Relaxed structures: amorphous Ge20As8Se72

A learned potential made each cell by melting and quenching, and DFT then relaxed it at 0 K.

A cell of the glass, with its volume free (8 As, 20 Ge and 72 Se atoms), relaxed in r2SCAN+rVV10:
100
Lattice="14.5795 0 0 0 14.5795 0 0 0 14.5795" pbc="T T T"
Se 0.921 4.815 0.19
Se 10.3 8.335 0.194
As 12.201 9.924 0.316
As 7.094 2.251 0.534
Se 8.72 0.446 0.554
Se 13.875 8.176 0.848
Se 3.354 7.717 0.947
Se 0.186 14.472 1.02
Ge 12.782 1.18 1.124
As 11.83 4.698 1.335
Se 4.324 0.527 1.583
Se 9.442 4.608 1.807
Ge 2.558 5.623 1.761
Se 11.374 14 1.914
Se 4.468 4.19 1.99
As 13.48 12.83 2.273
Se 3.134 2.286 2.545
Ge 10.626 7.877 2.489
Se 12.992 2.996 2.648
Se 8.436 11.981 2.914
Se 5.116 10.171 3.046
Se 11.866 6.033 3.343
Se 11.695 9.867 3.342
Se 8.552 8.067 3.639
Se 1.53 9.62 3.797
Se 2.351 13.215 3.785
Se 1.512 5.836 3.889
Ge 9.477 10.213 4.12
Se 5.052 8.184 4.29
Ge 3.31 11.111 4.299
Se 13.414 13.787 4.472
Ge 2.691 7.776 4.707
Se 5.89 14.538 4.744
Se 7.397 3.382 4.815
Ge 7.686 13.015 4.921
As 0.716 12.757 5.549
Se 13.74 7.843 5.781
Se 9.343 14.483 5.781
Ge 7.433 1.295 6.013
Se 3.787 2.856 6.221
Se 12.936 3.722 6.174
Se 13.072 10.038 6.281
Se 9.616 10.742 6.428
Se 7.194 4.971 6.533
Se 7.302 11.255 6.489
Se 3.891 11.429 6.566
Se 1.043 0.096 7.016
Se 12.295 1.7 7.049
Se 2.649 7.782 7.069
Se 1.941 3.865 7.3
As 4.605 9.226 7.331
Se 10.552 6.9 7.354
Ge 5.559 3.614 7.622
Ge 12.89 6.904 7.789
Se 12.266 12.976 7.836
Se 10.201 2.287 8.067
Se 13.703 4.716 8.192
Se 6.768 1.654 8.253
Ge 13.639 10.184 8.603
Ge 14.432 13.571 8.737
Se 8.81 13.591 9.108
Se 8.001 8.911 9.211
Se 0.922 11.506 9.252
Se 11.722 11.333 9.445
Ge 2.725 3.436 9.519
Ge 9.596 7.13 9.488
Se 14.057 8.057 9.493
Se 4.782 4.642 9.593
Se 4.118 10.075 9.562
Se 3.368 1.134 9.78
As 10.475 0.694 9.863
Se 8.267 5.252 10.106
Se 14.099 0.45 10.604
Se 4.474 8.064 10.71
Se 1.045 4.379 10.95
Se 7.674 13.079 11.07
Ge 6.781 8.355 11.173
Se 10.844 8.093 11.257
Ge 1.766 0.406 11.37
Se 9.187 1.967 11.433
As 8.896 11.101 11.736
Se 7.66 6.325 12.1
Se 12.248 6.381 12.146
Se 2.28 12.773 12.087
Se 1.521 7.888 12.298
Se 13.046 10.131 12.601
Se 4.377 5.353 12.71
Se 4.47 13.329 12.706
Se 11.282 13.381 12.725
Ge 2.025 5.615 12.776
Se 7.065 10.017 12.849
Se 6.004 1.983 12.991
Ge 13.861 7.972 13.07
Ge 10.154 0.843 13.283
Se 2.001 1.8 13.288
Se 12.04 2.253 13.717
Ge 4.091 0.824 13.816
Se 9.896 11.851 13.832
Se 8.357 4.141 14.353
Se 5.201 6.755 14.518

A cell of the glass, with its volume free (8 As, 20 Ge and 72 Se atoms), relaxed in r2SCAN+rVV10:
100
Lattice="14.5876 0 0 0 14.5876 0 0 0 14.5876" pbc="T T T"
Se 1.461 8.601 0.07
Se 2.055 3.397 0.27
Se 3.05 12.627 0.342
Se 13.558 4.953 0.513
Se 7.01 10.653 0.453
Se 4.508 6.463 0.629
Se 12.24 12.488 1.049
Se 13.963 8.754 1.153
Se 0.468 1.519 1.776
Ge 2.836 7.701 1.808
As 8.083 12.405 1.756
Se 14.479 12.463 1.812
As 7.179 1.329 1.948
Se 6.118 13.781 1.874
Ge 13.339 3.21 2.118
Se 11.128 2.248 2.155
Ge 14.03 6.625 2.166
Se 10.697 7.496 2.282
Se 7.052 7.799 2.291
Se 5.053 2.344 2.36
Se 10.268 9.71 2.926
Se 1.547 6.243 3.179
Se 4.058 9.2 3.166
As 2.067 10.587 3.276
Se 8.106 4.248 3.509
Se 12.287 6.647 3.8
Se 3.034 12.764 3.868
Ge 8.177 9.111 3.951
Ge 7.047 6.27 4.1
As 0.565 1.72 4.25
Ge 6.011 3.389 4.267
Se 13.957 3.843 4.325
Se 10.618 2.714 4.399
Se 6.753 10.939 4.494
Se 2.827 2.401 4.753
Se 4.934 5.463 4.789
Se 12.294 11.691 4.886
Se 13.987 13.296 5.153
Se 8.858 13.84 5.163
Se 1.088 9.804 5.335
Se 12.089 1.168 5.446
Se 8.299 7.512 5.693
Se 6.029 1.674 5.91
Se 3.164 12.798 6.205
Ge 8.014 11.946 6.269
Ge 0.957 11.929 6.371
Se 2.391 3.782 6.6
Ge 10.273 0.351 6.716
Se 9.552 10.338 7.144
Ge 11.569 11.595 7.148
Se 0.849 0.645 7.611
Se 9.582 2.431 7.635
Se 2.748 8.031 7.627
Ge 7.205 2.518 7.806
Se 13.038 3.692 7.949
Se 6.665 4.821 7.89
Se 6.426 12.421 7.973
As 2.808 1.968 8.197
Se 13.486 7.176 8.444
Se 11.295 13.604 8.383
Se 13.122 10.322 8.453
Se 0.202 11.986 8.629
Se 4.256 9.441 8.723
Se 2.719 6.096 9.005
Ge 14.306 2.084 9.117
Se 7.836 13.9 9.17
Se 9.206 7.187 9.27
Se 6.486 1.179 9.675
Ge 12.706 5.288 9.692
Ge 0.713 6.92 9.96
As 7.364 5.627 10.09
Se 1.716 2.882 10.16
Se 12.714 0.954 10.46
Se 5.028 3.749 10.715
Ge 10.475 5.832 10.672
Ge 3.047 9.985 10.707
Se 8.958 4.025 10.95
Se 0.913 9.035 11.032
Se 2.558 12.297 11.078
Se 14.306 5.392 11.489
Se 8.719 10.722 11.505
Se 12.075 12.198 11.818
Se 11.954 8.785 11.872
Se 12.923 2.427 12.346
Se 5.908 13.374 12.421
Se 4.506 9.648 12.595
Se 10.908 6.885 12.791
As 10.706 10.553 12.94
Ge 4.073 11.966 12.878
Ge 4.824 3.608 12.977
Ge 7.663 11.979 13.171
Se 0.279 14.25 13.316
Se 11.325 1.19 13.53
Ge 12.59 13.71 13.602
Se 3.088 5.365 13.653
Se 3.631 1.776 13.96
Se 7.52 1.923 14.145
Se 6.804 4.136 14.199
As 0.823 12.047 14.189
Se 9.169 13.424 14.362

A cell of the glass, with its volume free (8 As, 20 Ge and 72 Se atoms), relaxed in r2SCAN+rVV10:
100
Lattice="14.522 0 0 0 14.522 0 0 0 14.522" pbc="T T T"
Se 0.131 2.661 0.003
Se 5.642 1.788 0.142
Se 12.871 6.252 0.109
As 14.411 11.327 0.076
Se 9.047 1.163 0.178
Se 3.24 9.579 0.355
Se 2.171 5.899 0.531
Se 0.938 9.145 0.589
As 5.467 12.573 1.105
As 9.393 12.349 1.17
Ge 3.148 3.91 1.381
Se 10.334 2.611 1.602
Se 9.173 4.596 1.622
Se 5.366 4.584 1.799
Se 9.946 10.036 1.823
Ge 12.633 13.745 1.903
Se 13.762 11.697 2.347
Ge 0.05 2.752 2.364
Se 7.429 12.902 2.467
Se 4.277 13.989 2.637
Se 13.117 4.568 2.94
Se 10.525 13.596 2.948
Se 14.168 0.582 3.17
Se 6.616 7.786 3.184
Se 2.153 3.168 3.417
As 2.803 12.227 3.437
Ge 5.021 6.107 3.582
Se 2.882 7.13 3.669
Se 4.692 10.811 3.953
Se 10.959 7.054 4.699
Se 8.659 1.918 4.818
Se 11.031 2.264 4.92
Ge 3.557 9.007 4.986
Se 14.064 4.764 5.107
Ge 6.936 7.974 5.538
Se 8.406 9.848 5.459
Se 2.36 13.455 5.502
Se 5.453 5.015 5.674
Se 1.378 9.647 5.665
Se 12.053 10.459 5.762
As 10.468 12.29 6.025
Se 6.906 13.339 5.962
Se 7.639 5.746 6.061
Ge 12.267 5.786 6.228
Ge 10.425 8.829 6.184
Se 12.491 13.583 6.175
Se 11.708 1.15 6.831
Se 4.997 8.514 6.822
Ge 1.938 11.596 6.911
Se 8.188 2.362 7.068
Se 4.545 1.725 7.347
Ge 6.652 0.551 7.516
Se 10.7 4.667 7.647
Se 13.456 6.978 7.923
As 7.368 11.989 7.95
Se 0.411 1.368 7.985
Se 9.771 12.266 8.314
Se 0.209 12.113 8.446
Se 9.982 8.459 8.496
Se 3.64 11.219 8.514
Ge 11.337 6.572 8.936
Se 13.698 3.059 9.027
Ge 5.048 3.071 9.222
Se 3.575 4.904 9.277
Se 6.74 13.782 9.504
Se 2.086 1.18 9.618
Se 7.269 3.917 9.658
Se 7.079 6.79 9.798
Se 6.993 9.251 10.016
As 2.048 12.266 10.031
Se 12.167 13.956 10.418
Ge 4.985 6.153 10.734
Ge 13.15 1.587 10.824
Se 5.035 1.702 11.153
Se 11.049 5.842 11.155
Se 9.971 14.217 11.237
Se 3.566 7.961 11.278
Se 0.739 0.603 11.501
Se 0.086 7.364 11.472
Se 1.16 10.482 11.48
Se 0.388 5.035 11.627
Ge 5.35 9.46 11.64
Se 4.653 11.763 11.763
As 6.748 3.183 12.036
Se 11.786 2.752 12.375
Ge 12.446 7.249 12.498
Se 5.436 5.058 12.797
Se 11.543 9.426 12.793
Ge 2.77 11.122 13.109
Ge 10.818 0.737 13.199
Se 7.989 10.822 13.296
Se 5.729 14.158 13.753
Se 9.577 5.285 13.877
Se 8.187 7.159 13.868
Se 6.185 9.403 13.916
Ge 0.272 4.995 14.004
Se 12.63 13.904 14.04
Ge 9.559 9.172 14.155
Se 3.263 2.142 14.339
Se 1.796 12.85 14.39

A cell of the glass, with its volume free (8 As, 20 Ge and 72 Se atoms), relaxed in r2SCAN+rVV10:
100
Lattice="14.4821 0 0 0 14.4821 0 0 0 14.4821" pbc="T T T"
As 8.025 2.293 0.138
As 2.987 13.292 0.145
Se 4.087 7.128 0.274
Ge 7.982 9.41 0.275
Se 8.279 4.612 0.408
Se 4.522 3.365 0.617
Se 9.532 7.668 0.706
Se 1.874 0.758 1.021
Se 12.601 6.434 1.145
Ge 14.27 8.15 1.09
Se 12.586 13.654 1.204
Ge 14.252 11.952 1.286
Se 6.703 13.56 1.303
Se 12.85 10.037 1.371
Se 1.446 4.576 1.489
Se 6.062 9.805 1.574
Ge 2.744 6.44 2.133
Se 12.957 2.719 2.241
Se 3.284 11.963 2.153
Ge 13.832 4.912 2.507
Se 5.283 0.296 2.651
Ge 7.112 11.655 2.72
Se 1.364 8.216 2.893
Se 10.142 0.525 3
Ge 9.691 7.169 2.977
Se 10.077 4.819 3.182
Se 9.345 10.987 3.226
Se 1.213 12.452 3.153
Se 6.627 2.182 3.337
As 11.731 13.3 3.451
Se 4.362 5.451 3.603
Se 7.748 7.652 4.237
Se 11.293 8.386 4.277
Ge 13.344 2.117 4.522
Se 2.296 1.037 4.82
Se 13.766 5.598 4.796
Se 6.288 11.941 4.908
Se 13.453 14.273 4.905
Se 8.781 0.402 5.013
Se 1.019 3.048 5.11
Ge 11.418 4.975 5.165
Se 4.095 9.075 5.185
Se 5.386 2.601 5.302
Ge 8.554 11.374 5.457
Ge 4.326 6.734 5.564
Ge 9.52 7.949 5.807
Se 11.612 2.768 6.007
Se 9.75 13.258 6.348
Se 0.437 9.844 6.366
Se 6.346 5.938 6.547
Se 5.912 0.741 6.669
Se 2.33 12.514 6.711
Ge 2.48 8.793 6.901
Se 10.323 6.057 7.024
Se 2.469 6.426 7.039
Se 2.568 0.477 7.064
Se 8.868 9.736 7.193
Se 3.361 3.233 7.676
Se 12.067 11.335 8.196
Se 5.748 12.058 8.295
Ge 5.176 2.108 8.549
As 5.306 5.359 8.645
Ge 13.949 9.927 8.558
Se 13.797 0.386 8.744
As 3.361 11.965 8.842
Se 3.216 9.55 9.002
Se 6.924 3.579 9.135
Se 13.49 7.739 9.301
Se 6.322 7.303 9.595
Ge 13.206 12.777 9.721
Se 8.156 0.176 9.829
As 11.171 8.249 9.952
Ge 6.078 13.584 10.076
Se 4.249 0.611 10.154
Se 10.938 2.631 10.224
Se 10.132 6.136 10.194
Se 0.52 11.295 10.21
Se 9.324 11.51 10.419
Ge 12.763 1.235 10.698
Se 3.09 6.016 11.129
Se 3.892 3.775 11.464
Se 4.878 7.392 11.533
Se 12.125 13.611 11.669
Se 14.414 2.471 11.858
As 8.62 13.322 11.85
Se 11.657 8.961 12.221
Se 6.303 12.669 12.234
Ge 9.598 10.105 12.275
Se 6.874 2.275 12.481
Ge 10.871 3.471 12.456
Se 9.466 5.395 12.536
Se 7.671 8.695 12.512
Se 13.13 4.053 13.087
As 5.666 4.244 13.132
Se 0.829 8.089 13.427
Se 1.073 12.077 13.787
Se 10.246 1.669 13.909
Se 2.798 2.19 13.884
Se 2.836 9.04 14.139
Se 9.338 11.365 14.316

A cell of the glass, with its volume free (8 As, 20 Ge and 72 Se atoms), relaxed in r2SCAN+rVV10:
100
Lattice="14.489 0 0 0 14.489 0 0 0 14.489" pbc="T T T"
Se 9.77 2.672 0.018
Se 1.611 3.857 0.408
As 14.353 2.144 0.471
Se 4.598 8.467 0.535
Ge 4.056 10.786 0.678
As 5.07 1.968 1.021
Se 3.566 0.102 1.223
As 12.036 11.533 1.243
Se 6.932 0.413 1.297
Se 1.884 11.236 1.56
Ge 8.843 1.694 1.986
Se 11.838 4.355 2.02
Se 6.68 6.643 2.091
Se 9.723 11.575 2.128
Se 5.728 11.674 2.085
Ge 8.503 5.157 2.182
Se 10.881 0.666 2.741
Se 13.969 4.875 2.786
Se 10.509 6.234 2.827
Se 13.392 12.807 2.789
Se 7.794 8.52 2.95
As 4.506 13.474 3.131
Se 8.102 3.282 3.566
Se 12.81 9.086 3.59
Se 2.47 12.264 3.598
Se 0.575 1.336 3.788
Ge 10.032 13.209 3.826
Se 1.495 7.273 3.956
Se 4.499 9.409 4.531
Se 2.757 1.583 4.58
Ge 13.018 11.283 4.591
Ge 14.146 3.401 4.692
Se 8.022 14.015 4.855
As 6.577 8.301 5.007
Se 13.929 7.683 5.084
Se 11.99 3.196 5.621
Ge 3.167 7.743 5.607
Se 11.072 12.098 5.654
Se 4.339 5.646 5.983
Se 7.848 10.023 6.115
Se 0.386 11.273 6.097
Se 1.236 4.033 6.386
Ge 2.628 0.41 6.671
Se 8.282 6.127 6.821
Se 3.539 12.693 6.816
Ge 8.931 0.339 6.922
Se 11.271 8.73 7.046
Se 0.308 0.398 7.112
Se 7.99 2.484 7.263
Ge 8.94 8.354 7.419
Se 2.007 8.53 7.519
Se 11.206 0.521 7.632
Ge 6.023 6.092 7.624
Se 14.21 5.271 7.699
As 12.776 3.306 7.953
Se 3.744 1.874 8.171
Se 14.015 11.306 8.276
Se 8.256 13.266 8.553
Se 5.442 8.072 8.745
Se 5.551 0.523 8.868
Se 10.989 4.606 8.891
Se 12.339 7.76 8.884
Ge 0.384 13.459 8.978
As 3.18 7.193 9.118
Ge 4.197 13.071 9.087
Ge 9.195 3.086 9.249
Se 5.788 4.307 9.218
As 10.32 13.975 9.65
Se 8.442 8.713 9.726
Se 5.46 11.187 9.726
Se 9.892 10.537 9.995
Se 7.747 4.631 10.428
Se 2.257 13.383 10.433
Se 13.304 14.336 10.552
Se 2.595 8.746 10.835
Ge 11.561 9.043 10.778
Se 9.648 1.439 10.903
Se 1.62 2.869 10.933
Se 14.218 6.195 11.705
Ge 0.034 1.395 11.906
Se 13.36 10.075 11.884
Ge 5.914 11.711 12.042
Se 7.213 13.721 12.026
Se 10.601 7.296 12.152
Ge 1.879 7.037 12.315
Se 3.734 5.563 12.39
Se 10.522 12.077 12.843
Ge 2.827 3.416 12.927
Se 5.677 8.361 12.92
Se 7.302 10.035 13.037
Se 3.746 11.73 13.025
Se 4.767 2.029 13.064
Se 12.889 2.64 13.066
Ge 13.678 8.032 13.136
Se 0.963 0.317 13.792
Se 8.573 13.108 13.836
Se 12.099 13.264 14.083
Se 11.612 7.717 14.233
Se 1.237 8.217 14.31
Se 8.289 4.491 14.398

A cell of the glass, with its volume free (8 As, 20 Ge and 72 Se atoms), relaxed in r2SCAN+rVV10:
100
Lattice="14.4136 0 0 0 14.4136 0 0 0 14.4136" pbc="T T T"
Se 1.594 3.779 0.014
Ge 0.279 1.795 0.113
Ge 7.484 6.278 0.117
Se 5.552 7.648 0.318
Se 2.866 11.483 0.292
As 11.37 2.562 0.445
Se 5.006 12.431 0.475
Se 9.058 7.967 0.778
Se 14.357 5.186 0.866
Se 5.328 3.581 0.959
Se 0.998 8.606 1.071
Se 8.704 12.023 1.612
As 10.886 12.791 1.607
Se 7.369 4.48 1.687
Se 3.077 9.511 1.687
Se 11.773 10.57 1.696
As 1.307 13.725 1.725
Se 14.039 1.109 2.269
As 7.352 13.794 2.337
Se 8.909 1.125 2.701
Se 3.292 0.03 2.945
Se 3.253 6.076 2.865
Ge 0.878 5.876 2.962
Se 8.348 7.963 3.048
Se 14.316 8.068 3.095
Se 11.328 5.896 4.031
Se 1.023 11.485 4.138
Se 4.993 11.176 4.182
Se 10.385 0.161 4.322
Se 1.944 2.886 4.317
Se 10.316 8.012 4.286
Ge 3.111 12.598 4.414
Ge 3.568 4.566 4.708
Se 9.757 4.357 4.816
Se 0.286 4.499 4.83
Se 5.863 3.977 4.976
Se 12.028 11.64 5.305
Se 6.576 0.019 5.466
Se 8.543 11.197 5.668
Ge 8.771 13.605 5.742
Ge 14.176 12.528 5.857
Se 0.127 0.435 5.988
Se 6.504 7.593 5.986
As 5.645 12.283 6.261
Se 3.432 13.257 6.631
Ge 5.598 5.506 6.792
Se 3.241 5.646 6.809
Se 0.911 8.011 7.024
Se 13.004 8.055 7.142
Se 8.498 2.535 7.189
As 9.637 4.687 7.212
Ge 12.47 10.378 7.269
Se 11.995 4.314 7.68
Se 7.976 8.184 7.692
Se 4.396 9.394 7.705
Se 4.836 1.657 7.846
Ge 9.026 11.546 7.978
Se 14.379 11.595 8.037
Se 9.626 13.822 7.954
Ge 0.19 0.889 8.365
Se 1.076 3.116 8.352
Ge 6.695 2.838 8.766
Se 10.663 10.049 8.756
Se 6.408 5.179 9.004
Ge 6.349 9.292 9.086
Ge 2.991 2.031 9.302
Ge 1.503 8.504 9.314
Se 3.038 10.368 9.387
Se 7.242 11.46 9.531
Se 1.98 14.288 9.548
Se 12.571 0.888 9.557
Ge 11.767 4.966 9.963
Se 2.702 6.715 10.323
As 12.339 12.966 10.283
Se 10.771 7.065 10.407
Se 14.142 9.36 10.65
Se 10.327 3.25 10.661
Se 7.373 1.847 10.816
Se 13.876 5.338 11.006
Se 6.107 8.329 11.224
Se 3.562 3.006 11.391
Ge 12.9 7.468 11.402
Se 4.547 13.642 11.485
Se 14.412 12.661 11.581
As 3.734 8.285 11.826
Ge 5.306 1.483 11.967
Se 10.72 13.283 12.076
Se 7.674 5.445 12.326
Se 10.359 10.97 12.299
Se 5.973 12.282 12.745
Ge 9.475 3.982 12.76
Se 12.84 1.87 13.069
Se 3.948 6.501 13.456
Se 12.504 8.008 13.692
Se 13.753 12.136 13.745
Ge 12.155 10.379 13.764
Se 9.242 1.9 13.885
Se 1.92 0.182 13.974
Se 5.686 1.478 14.348
Se 11.035 4.9 14.257
